Relaxed structures: amorphous Si50Ca32Y18 oxynitride with 47% N

A learned potential made each cell by melting and quenching, and DFT then relaxed it at 0 K.

A cell of the glass, with its volume free (Ca14N26O29Si21Y8), relaxed in r2SCAN+rVV10:
98
Lattice="11.0162 0 0 0 11.0162 0 0 0 11.0162" pbc="T T T"
N 7.811 6.456 0.128
O 3.928 6.418 0.217
O 8.267 1.297 0.29
Si 9.943 1.518 0.401
Y 9.795 8.317 0.361
Ca 5.75 4.978 0.453
N 0.66 9.433 0.452
Y 6.842 10.418 0.687
Ca 1.719 7.317 1.009
Si 4.595 7.65 1.078
O 10.55 5.896 1.299
O 6.97 3.23 1.406
Ca 0.745 3.729 1.503
Si 7.455 7.066 1.666
O 7.986 8.655 1.744
N 3.423 8.482 1.913
N 10.55 1.58 1.954
N 5.833 7.007 2.011
Ca 4.886 2.077 2.263
O 4.64 4.288 2.263
O 2.116 5.361 2.29
Ca 0.303 10.381 2.43
N 5.067 10.635 2.508
Si 3.534 9.908 2.71
O 7.728 10.973 2.711
Si 10.251 6.478 2.835
O 2.596 2.858 2.871
Si 3.179 4.387 2.952
N 8.406 6.462 2.996
N 10.671 8.104 3.007
Ca 8.431 2.214 3.112
Si 6.336 10.964 3.597
N 2.304 10.435 3.692
Ca 5.93 5.439 3.782
Y 8.577 8.84 3.935
O 6.178 1.48 4.145
Ca 1.052 1.749 4.053
N 10.403 5.292 4.112
O 7.744 4.082 4.296
Si 8.705 5.343 4.313
O 3.695 4.672 4.539
O 9.85 1.785 4.747
O 6.676 9.863 4.76
O 10.104 10.117 4.981
N 2.137 6.828 5.063
Y 1.203 8.835 5.092
Si 3.543 6.091 5.509
N 5.146 6.754 5.524
O 8.216 6.339 5.565
Ca 4.726 8.988 5.649
Si 9.962 0.573 5.802
O 1.585 3.197 5.993
Y 0.715 5.387 5.959
O 0.599 0.741 6.225
Ca 6.748 0.988 6.336
Ca 4.073 3.194 6.467
O 4.868 10.939 6.636
N 2.564 9.479 6.909
Si 1.422 1.912 7.024
N 8.9 0.662 7.075
N 3.684 5.467 7.153
Si 8.23 6.12 7.199
Si 5.19 6.426 7.221
O 6.209 2.923 7.341
N 0.519 7.563 7.324
Si 3.483 10.822 7.465
N 2.913 1.41 7.564
N 9.687 5.278 7.725
N 6.679 5.589 7.837
N 8.676 7.655 7.888
Ca 9.186 2.723 8.092
Si 1.647 8.637 8.129
O 0.469 2.487 8.234
Si 10.237 6.931 8.196
N 5.135 7.866 8.162
Ca 9.415 10.001 8.429
Si 6.246 3.963 8.615
O 0.71 9.883 8.815
O 4.013 10.334 9.029
Si 4.117 8.675 9.283
Y 3.104 5.477 9.389
Y 7.01 7.698 9.417
N 2.604 7.922 9.361
N 4.8 4.058 9.469
N 7.517 3.488 9.72
Ca 3.854 1.794 9.76
O 10.543 6.872 9.812
Si 0.892 2.524 9.859
O 1.854 3.823 10.147
O 8.086 9.41 10.2
O 10.219 0.273 10.307
Si 0.786 10.653 10.327
N 1.675 1.108 10.388
Y 9.357 5.029 10.427
N 10.381 2.953 10.554
O 5.14 8.664 10.741
O 5.794 1.397 10.998
Si 7.1 2.436 11.011

A cell of the glass, with its volume free (Ca13N26O30Si22Y8), relaxed in r2SCAN+rVV10:
99
Lattice="11.049 0 0 0 11.049 0 0 0 11.049" pbc="T T T"
O 0.886 8.665 0.042
Si 7.921 6.463 0.117
Si 10.27 8.653 0.088
N 3.397 1.488 0.339
N 9.502 7.113 0.285
Si 1.805 1.998 0.505
Ca 10.937 5.205 0.453
O 5.583 3.47 0.592
Si 5.434 8.064 0.751
Y 7.599 2.77 1.022
N 5.916 1.018 1.084
O 9.928 2.993 1.119
Si 4.699 2.172 1.17
O 3.289 4.828 1.18
O 7.582 5.401 1.344
Ca 2.438 7.11 1.397
N 9.949 9.67 1.413
N 5.448 9.476 1.815
Ca 1.136 10.36 1.8
N 4.785 7.094 1.985
O 7.754 10.837 2.049
N 1.272 2.105 2.184
Y 5.395 4.999 2.198
Si 6.144 10.961 2.31
Si 10.684 2.369 2.448
N 0.75 6.265 2.604
O 4.409 2.673 2.716
Si 9.182 10.428 2.704
Ca 9.62 7.347 2.798
Si 4.541 8.494 2.99
N 2.926 9.026 2.961
N 9.725 1.029 3.136
Ca 2.562 3.927 3.112
O 7.47 2.75 3.286
N 10.184 3.335 3.838
O 5.881 0.19 3.872
Si 8.828 2.261 4.048
N 8.834 9.39 3.99
O 4.567 4.881 4.237
Si 0.913 6.299 4.248
N 0.533 9.666 4.237
Si 2.098 9.069 4.44
O 5.197 8.176 4.465
Ca 5.614 2.291 4.574
O 1.324 4.713 4.825
N 10.306 6.092 4.965
Si 10.742 4.367 5.096
N 2.026 7.392 5.109
Si 10.087 9.556 5.134
Ca 0.767 1.036 5.185
Ca 6.798 9.633 5.248
O 8.363 2.169 5.629
O 2.956 9.994 5.565
Y 4.438 6.428 5.681
O 10.043 11.026 5.893
N 10.635 3.502 6.533
N 9.754 8.537 6.496
Si 10.045 6.828 6.577
Si 1.758 7.471 6.844
O 6.241 0.079 6.912
Si 9.255 2.686 6.961
Si 2.538 10.312 7.17
N 1.52 0.613 7.324
O 5.253 5.149 7.342
N 0.506 6.502 7.331
N 8.783 6.162 7.462
O 3.202 6.983 7.532
O 2.914 3.703 7.602
O 6.019 8.544 7.571
N 1.505 8.992 7.566
O 8.056 3.55 7.793
Y 10.719 10.381 7.848
O 9.426 1.432 8.015
Si 5.509 10.071 7.964
Si 4.392 4.052 8.166
Y 0.949 4.631 8.305
N 3.867 10.357 8.287
O 5.14 2.613 8.365
Ca 8.185 8.112 8.419
Y 7.004 1.541 8.49
Si 8.719 4.944 8.6
Ca 2.913 1.677 8.781
Ca 5.384 6.701 9.044
N 10.04 4.307 9.434
O 6.33 10.537 9.355
Y 2.284 8.04 9.498
O 4.137 4.72 9.681
O 7.616 5.564 9.731
O 9.672 9.393 9.735
Y 10.275 2.196 10.04
N 1.83 6.032 10.247
O 8.192 1.541 10.384
N 1.647 3.352 10.482
Si 2.753 4.702 10.679
O 4.186 8.284 10.673
Ca 4.495 10.631 10.771
O 0.816 0.842 10.874
N 6.79 7.722 10.88
Ca 7.903 10.347 10.952

A cell of the glass, with its volume free (Ca14N26O29Si21Y8), relaxed in r2SCAN+rVV10:
98
Lattice="10.9053 0 0 0 10.9053 0 0 0 10.9053" pbc="T T T"
O 0.067 10.099 0.057
N 8.077 9.917 0.248
N 9.2 3.778 0.332
Si 2.571 5.861 0.371
O 6.486 4.64 0.455
Si 9.452 2.042 0.589
O 5.389 7.883 0.731
Si 1.011 0.376 0.799
Si 7.109 0.336 0.858
O 8.509 6.25 1.137
Si 7.93 4.675 1.206
N 3.538 4.848 1.25
N 0.018 1.637 1.308
Ca 2.088 3.009 1.325
O 1.59 6.935 1.337
N 8.187 1.499 1.708
Y 4.017 9.533 1.746
O 4.37 2.139 1.812
Ca 7.362 8.512 2.03
Y 10.583 5.864 2.118
N 5.949 10.707 2.051
N 1.789 10.646 2.214
Ca 5.324 4.194 2.505
O 0.651 3.99 2.731
Si 5.21 1.151 2.804
N 7.81 4.117 2.803
Ca 3.34 6.334 2.985
Si 7.801 2.454 3.116
Ca 10.141 0.66 3.196
O 9.898 7.606 3.482
Ca 1.092 8.439 3.5
O 3.374 8.417 3.524
O 8.566 9.805 3.63
Si 2.309 0.337 3.705
O 3.979 0.456 3.804
N 6.232 2.027 3.855
O 1.116 6.033 4.022
O 3.046 4.288 4.123
Si 1.364 4.396 4.118
O 1.637 1.752 4.186
O 8.873 2.083 4.318
O 7.463 7.439 4.311
N 5.273 5.64 4.447
Si 8.841 8.398 4.472
O 1.837 10.268 4.899
Si 6.269 6.795 5.335
Ca 7.817 0.236 5.424
Si 3.938 5.011 5.386
N 0.839 3.793 5.595
Y 6.608 3.793 5.578
Y 3.328 8.537 5.707
Si 1.33 2.174 5.815
O 1.127 8.132 5.889
Ca 4.673 1.129 6.026
N 5.512 8.128 6.007
N 9.198 8.984 6.016
N 3.129 6.229 6.221
O 0.01 1.287 6.335
Ca 9.612 3.203 6.422
Y 0.736 6.13 6.385
N 4.506 3.766 6.45
O 9.482 5.531 6.482
N 6.827 5.786 6.616
O 7.45 2.18 6.712
Y 0.325 9.926 6.696
N 2.55 1.806 6.921
O 4.413 10.086 7.225
Si 8.264 5.945 7.477
Si 5.697 8.986 7.465
N 7.086 9.961 7.547
Si 8.539 9.051 7.609
Si 3.509 3.005 7.671
Y 4.326 5.945 8.075
O 8.332 7.478 8.147
O 1.642 10.104 8.337
O 4.624 2.052 8.499
O 0.914 6.215 8.561
N 9.716 9.755 8.619
Ca 7.21 1.142 8.683
N 2.812 4.114 8.721
Ca 0.474 1.374 8.813
N 10.81 3.666 8.773
N 5.377 7.95 8.828
N 8.216 5.002 8.9
Y 3.43 0.077 9.067
Si 1.248 4.699 9.112
Si 9.427 4.147 9.585
Ca 1.349 8.343 9.78
N 9.3 1.236 9.987
N 3.311 6.723 10.015
Ca 7.21 6.922 10.163
Si 4.402 8.033 10.247
Si 9.412 10.405 10.18
N 3.451 9.397 10.549
O 2.033 1.091 10.601
Ca 4.954 3.086 10.616
O 6.256 1.197 10.655
O 1.245 4.905 10.774

A cell of the glass, with its volume free (Ca14N27O30Si23Y7), relaxed in r2SCAN+rVV10:
101
Lattice="11.0832 0 0 0 11.0832 0 0 0 11.0832" pbc="T T T"
N 5.167 9.53 0.172
O 3.586 2.649 0.301
Si 5.913 6.257 0.299
O 10.363 6.529 0.418
N 4.906 4.97 0.747
O 7.618 9.73 1.008
O 0.984 1.703 1.122
O 1.566 5.017 1.059
Ca 9.856 2.648 1.294
O 7.806 3.698 1.257
Si 6.186 8.972 1.448
Y 8.67 5.943 1.647
N 6.362 7.274 1.594
Ca 1.757 8.506 1.61
O 0.224 10.131 1.565
O 5.031 1.02 1.903
Si 0.501 0.523 2.199
Ca 3.743 5.847 2.384
Y 3.095 2.092 2.456
N 10.517 4.525 2.53
Ca 9.248 9.855 2.509
Si 1.027 5.024 2.666
Ca 6.622 3.146 3.017
O 3.569 7.92 2.968
N 5.652 9.586 3.023
O 1.845 0.363 3.122
N 10.209 1.074 3.063
N 1.129 6.683 3.142
O 9.485 7.593 3.066
Si 5.397 0.19 3.265
N 2.227 4.098 3.499
N 8.16 4.699 3.87
Si 10.853 7.31 3.942
O 4.545 3.062 4.029
Si 4.701 8.493 3.974
N 6.679 0.929 4.071
Si 9.803 4.491 4.062
O 4.073 0.452 4.218
Si 10.264 1.62 4.711
Si 3.404 4.01 4.732
O 4.179 5.501 4.701
Ca 7.833 6.865 4.677
N 0.306 8.656 4.904
N 8.822 9.91 4.873
O 10.328 6.034 4.976
Si 7.737 0.216 5.145
N 10.463 3.286 5.068
N 5.626 7.568 5.096
Ca 2.335 7.189 5.246
O 3.683 9.07 5.195
Y 2.274 10.732 5.215
O 8.751 1.469 5.45
N 0.114 0.45 5.635
Si 10.459 9.955 5.564
Si 5.308 6.063 5.843
Ca 5.011 1.597 5.891
O 6.74 5.351 6.14
N 3.103 3.581 6.341
Ca 8.303 3.662 6.276
Si 8.331 9.401 6.549
Ca 0.801 4.154 6.624
N 7.029 10.537 6.554
O 8.027 7.821 6.787
Y 5.285 9.211 6.884
O 3.855 11.055 7.049
O 1.485 6.387 7.21
Ca 10.512 7.267 7.152
N 9.891 9.628 7.216
N 4.545 5.856 7.352
O 1.598 9.923 7.394
O 5.284 2.967 7.658
Si 4.082 4.17 7.659
O 9.571 5.289 7.973
Y 11.081 0.256 8.141
N 7.816 2.348 8.074
Si 2.905 10.386 8.247
Ca 7.113 6.346 8.325
N 10.728 2.729 8.412
Si 6.327 2.271 8.775
Y 2.898 6.615 8.845
N 3.759 8.989 8.779
O 6.421 8.713 8.903
Si 9.142 2.098 9.085
Si 10.188 4.258 9.073
O 2.375 0.431 9.323
O 5.923 0.746 9.267
N 3.483 4.239 9.269
N 9.382 0.563 9.723
O 0.472 4.902 9.799
Si 5.036 8.645 9.857
Y 7.529 10.447 9.965
Ca 1.687 2.687 10.153
N 6.092 3.236 10.166
N 9.059 3.54 10.157
O 4.953 7.022 10.178
N 7.366 5.734 10.622
Si 4.496 3.843 10.652
O 1.742 7.151 10.7
Ca 4.341 0.555 10.837
Si 7.498 4.049 10.77
Si 0.696 5.969 11.076

A cell of the glass, with its volume free (Ca14N26O29Si21Y8), relaxed in r2SCAN+rVV10:
98
Lattice="11.0206 0 0 0 11.0206 0 0 0 11.0206" pbc="T T T"
Si 9.237 1.211 0.014
Ca 4.317 2.349 0.197
O 7.346 3.988 0.341
Ca 1.321 4.879 0.259
Si 6.468 5.361 0.284
Si 2.324 7.486 0.306
O 8.174 0.047 0.362
N 3.326 6.121 0.442
Si 7.883 8.107 0.453
N 3.241 8.93 0.494
O 7.779 6.454 0.641
Y 6.132 10.86 0.657
N 2.324 1.175 0.94
O 10.31 4.45 0.913
O 6.495 8.67 1.078
N 0.995 7.277 1.373
O 9.114 2.049 1.462
O 9.063 8.456 1.566
N 5.447 5.17 1.687
Si 3.719 5.206 1.844
N 2.857 3.719 1.918
Si 9.976 3.329 2.043
Ca 4.683 7.766 1.964
N 5.649 1.44 2.135
Si 2.051 2.236 2.214
Ca 9.701 6.295 2.233
Ca 9.54 10.673 2.265
Y 6.834 3.349 2.374
Ca 2.9 10.394 2.457
N 0.392 2.66 2.669
Si 1.589 7.226 3.019
N 8.966 4.101 3.101
O 5.143 9.999 3.072
N 3.083 6.185 3.227
O 7.581 10.844 3.38
Si 5.982 0.419 3.499
Ca 7.139 8.682 3.483
O 1.912 8.719 3.587
N 2.199 1.297 3.674
N 0.367 6.416 3.896
Si 0.494 1.448 4.03
Y 1.574 4.406 4.213
N 10.481 0.179 4.32
O 6.755 4.171 4.504
Si 8.395 4.42 4.639
O 6.112 7.019 4.716
N 8.741 6.132 4.886
N 5.878 0.983 5.092
O 0.5 2.59 5.234
Si 10.437 6.33 5.306
Y 4.261 6.162 5.399
Ca 0.615 9.439 5.424
Ca 3.547 1.097 5.487
O 3.242 4.044 5.62
Y 8.405 10.924 5.645
Si 7.453 7.078 5.728
N 7.91 8.736 5.707
N 8.852 3.272 5.847
N 0.095 4.981 6.116
Y 6.485 2.84 6.23
Si 10.476 3.427 6.222
O 10.666 7.562 6.367
O 2.668 10.16 6.427
N 2.894 7.323 6.814
Si 3.749 3.818 7.216
N 5.086 4.88 7.219
O 9.817 10.196 7.236
O 4.322 2.265 7.297
N 7.331 6.475 7.32
Si 3.179 8.882 7.267
O 0.069 2.713 7.592
O 7.356 1.26 7.653
Y 8.863 8.26 7.883
Y 0.853 6.354 7.962
Si 6.446 5.313 8.191
Ca 5.259 0.369 8.261
N 2.527 4.218 8.305
O 7.276 3.789 8.374
Ca 10.491 0.75 8.485
Si 1.123 3.384 8.68
N 4.012 9.186 8.666
Si 7.477 2.23 9.022
Ca 3.95 6.529 9.094
O 10.171 7.019 9.111
O 0.243 4.561 9.348
O 1.331 2.08 9.651
N 9.006 2.165 9.689
N 5.998 5.763 9.757
O 1.759 7.402 9.777
O 1.846 10.544 9.791
O 6.205 1.726 9.91
Ca 9.107 4.742 9.947
O 8.268 8.651 10.026
Si 3.354 9.859 10.091
O 4.365 0.104 10.374
Ca 10.742 8.605 10.649
Si 1.283 0.791 10.734
N 10.705 0.315 10.993

A cell of the glass, with its volume free (Ca14N26O31Si22Y8), relaxed in r2SCAN+rVV10:
101
Lattice="11.0857 0 0 0 11.0857 0 0 0 11.0857" pbc="T T T"
N 1.962 7.515 0.041
Y 10.696 1.461 0.119
O 3.397 5.346 0.125
O 7.326 3.188 0.238
Ca 5.724 9.761 0.24
Si 3.526 6.993 0.326
Y 1.036 4.893 0.518
Si 0.382 7.843 0.506
O 3.559 1.173 0.703
N 7.413 5.651 0.904
Ca 8.599 7.699 0.903
O 7.865 9.852 0.885
O 10.581 3.416 1.007
N 10.614 6.557 1.281
N 8.646 1.351 1.446
O 0.641 9.164 1.504
Si 2.484 1.463 1.905
O 4.024 6.891 1.887
N 0.872 0.732 1.993
O 2.138 3.135 1.951
Y 8.643 3.966 1.98
Ca 5.497 1.531 2.091
Si 8.372 10.891 2.071
O 4.914 9.44 2.319
Ca 6.089 6.451 2.553
Y 2.605 8.43 2.635
Si 0.33 10.318 2.69
Si 10.856 6.425 2.974
N 9.671 10.133 2.969
N 1.423 6.591 3.207
N 7.358 8.27 3.219
N 7.049 10.999 3.236
N 3.409 1.028 3.329
Ca 0.282 2.842 3.324
O 10.265 4.902 3.41
Ca 3.043 5.041 3.408
Si 6.143 9.475 3.365
N 4.899 3.43 3.612
Si 8.88 8.773 3.914
N 9.924 7.451 4.044
N 1.227 9.857 4.077
N 7.558 3.989 4.172
Si 3.818 2.348 4.268
O 9.548 1.961 4.411
O 5.266 5.875 4.623
O 3.567 8.16 4.622
O 2.309 3.059 4.805
Si 5.917 4.228 4.752
N 5.702 9.934 5.042
Si 7.18 10.934 4.977
Si 8.311 2.711 5.178
Y 3.141 10.621 5.167
Ca 0.967 7.678 5.27
Ca 10.59 0.119 5.387
Y 9.094 5.62 5.387
N 8.462 9.702 5.437
Si 4.16 6.888 5.507
N 7.178 1.404 5.716
O 2.893 5.89 5.672
N 4.151 1.765 5.892
Si 2.519 2.289 6.297
N 5.858 3.806 6.378
N 1.623 0.906 6.484
O 8.964 3.494 6.455
Si 5.755 2.138 6.621
Si 5.346 9.168 6.581
O 10.735 5.988 6.725
N 7.899 6.944 6.679
Si 8.057 8.583 6.841
N 4.887 7.559 6.856
O 4.087 10.008 7.183
O 2.143 3.419 7.401
O 6.715 9.469 7.446
Y 1.624 5.672 7.497
O 1.549 7.862 7.526
O 10.575 0.02 7.657
Ca 6.173 5.66 7.751
Ca 8.169 0.195 8.121
Si 1.018 0.536 8.062
O 5.914 1.462 8.064
O 9.034 8.903 8.088
Ca 9.607 3.371 8.601
Ca 9.461 6.628 8.565
Y 3.258 8.474 8.595
Ca 0.033 9.127 8.607
O 3.539 5.918 8.683
O 1.83 10.387 8.792
Si 1.583 3.253 9.015
N 0.837 1.795 9.198
N 0.654 4.601 9.379
O 8.127 5.012 9.372
O 3.102 3.399 9.685
N 8.877 1.507 9.781
N 5.582 4.448 9.822
Si 3.992 4.816 9.775
Ca 4.764 1.912 9.879
O 10.39 8.181 10.422
O 4.532 7.939 10.524
Si 7.054 4.714 10.615
Si 7.805 1.601 11.041
O 6.33 0.841 11.055
